Relaxed structures: W3GaAl3Ge2

Films of W3GaAl3Ge2 with (001) faces were cut to different thicknesses. Each has the bulk's composition, and bare surfaces. Indices refer to the conventional cell of the ordered crystal (C2). The in-plane lattice was held at the bulk's, and all atoms relaxed.

The (001) surface of W3GaAl3Ge2 (C2), 6.7 Å film, relaxed in r2SCAN:
9
Lattice="4.8253 -0.0003 0 -2.409 4.181 0 0 0 17.5103" pbc="T T F"
Ge 0.315 1.524 6.3
Al 2.792 2.914 6.459
W 2.895 0.137 6.7
W 4.599 0.179 8.755
Ga 2.21 1.56 8.755
Al -0.162 2.931 8.755
W 3.784 1.676 10.81
Al 1.327 0.379 11.051
Ge 1.295 3.22 11.21

The (001) surface of W3GaAl3Ge2 (C2), 6.7 Å film, relaxed in PBEsol:
9
Lattice="4.8128 -0.0003 0 -2.4027 4.1702 0 0 0 17.5103" pbc="T T F"
Ge 0.341 1.536 6.32
Al 2.797 2.915 6.451
W 2.9 0.143 6.703
W 4.576 0.185 8.755
Ga 2.187 1.566 8.755
Al -0.184 2.936 8.755
W 3.776 1.658 10.807
Al 1.322 0.363 11.06
Ge 1.291 3.18 11.191

The (001) surface of W3GaAl3Ge2 (C2), 13.3 Å film, relaxed in r2SCAN:
18
Lattice="4.8253 -0.0003 0 -2.409 4.181 0 0 0 24.1715" pbc="T T F"
Ge 0.318 1.483 6.255
Al 2.841 2.775 6.414
W 2.956 0.028 6.724
W 4.702 0.044 8.641
Al -0.094 2.748 8.747
Ga 2.332 1.476 8.764
Al 1.187 0.661 10.927
Ge 1.244 3.405 10.93
W 3.629 2 11.059
W 2.557 0.147 13.113
Ge 0.149 1.512 13.241
Al 2.499 2.93 13.244
Ga 2.365 1.532 15.408
Al 0.051 2.999 15.424
W -0.037 0.193 15.53
W -0.895 1.714 17.448
Al 1.493 0.442 17.757
Ge 1.353 3.273 17.916

The (001) surface of W3GaAl3Ge2 (C2), 13.3 Å film, relaxed in PBEsol:
18
Lattice="4.8128 -0.0003 0 -2.4027 4.1702 0 0 0 24.1715" pbc="T T F"
Ge 0.343 1.479 6.287
Al 2.835 2.781 6.408
W 2.944 0.036 6.731
W 4.687 0.051 8.647
Ga 2.324 1.48 8.77
Al -0.099 2.756 8.758
Al 1.191 0.653 10.927
Ge 1.244 3.397 10.936
W 3.625 1.997 11.059
W 2.552 0.141 13.113
Ge 0.15 1.505 13.236
Al 2.501 2.92 13.244
Ga 2.35 1.526 15.402
Al 0.036 2.988 15.414
W -0.045 0.192 15.525
W -0.902 1.709 17.441
Al 1.478 0.434 17.764
Ge 1.362 3.243 17.885

The (001) surface of W3GaAl3Ge2 (C2), 20.0 Å film, relaxed in r2SCAN:
27
Lattice="4.8253 -0.0003 0 -2.409 4.181 0 0 0 30.8326" pbc="T T F"
Ge 0.356 1.468 6.25
Al 2.874 2.771 6.408
W 2.987 0.021 6.719
W 4.733 0.035 8.643
Al -0.061 2.737 8.735
Ga 2.36 1.465 8.759
Al 1.229 0.65 10.93
Ge 1.267 3.404 10.931
W 3.663 1.998 11.036
W 2.571 0.099 13.143
Ge 0.167 1.484 13.212
Al 2.514 2.86 13.222
W -0.026 0.111 15.416
Ga 2.412 1.491 15.416
Al 0.005 2.882 15.416
Al 1.277 0.72 17.611
Ge 1.297 3.44 17.62
W -1.128 2.048 17.69
W 2.597 0.154 19.796
Ge 0.183 1.528 19.902
Al 2.55 2.936 19.902
Ga 2.409 1.549 22.074
Al 0.098 3.012 22.098
W 0.007 0.207 22.19
W -0.853 1.727 24.113
Al 1.534 0.452 24.425
Ge 1.406 3.284 24.583

The (001) surface of W3GaAl3Ge2 (C2), 20.0 Å film, relaxed in PBEsol:
27
Lattice="4.8128 -0.0003 0 -2.4027 4.1702 0 0 0 30.8326" pbc="T T F"
Ge 0.381 1.469 6.287
Al 2.87 2.783 6.407
W 2.978 0.034 6.731
W 4.719 0.046 8.655
Ga 2.352 1.474 8.77
Al -0.065 2.749 8.75
Al 1.233 0.645 10.937
Ge 1.269 3.399 10.941
W 3.66 1.997 11.041
W 2.568 0.098 13.15
Ge 0.171 1.481 13.214
Al 2.517 2.854 13.226
W -0.028 0.112 15.416
Ga 2.405 1.488 15.416
Al 0.001 2.877 15.416
Al 1.277 0.709 17.607
Ge 1.295 3.427 17.619
W -1.123 2.04 17.683
W 2.59 0.146 19.792
Ge 0.182 1.518 19.891
Al 2.55 2.924 19.896
Ga 2.39 1.54 22.062
Al 0.079 2.998 22.082
W -0.004 0.203 22.178
W -0.863 1.717 24.101
Al 1.515 0.439 24.425
Ge 1.411 3.251 24.546
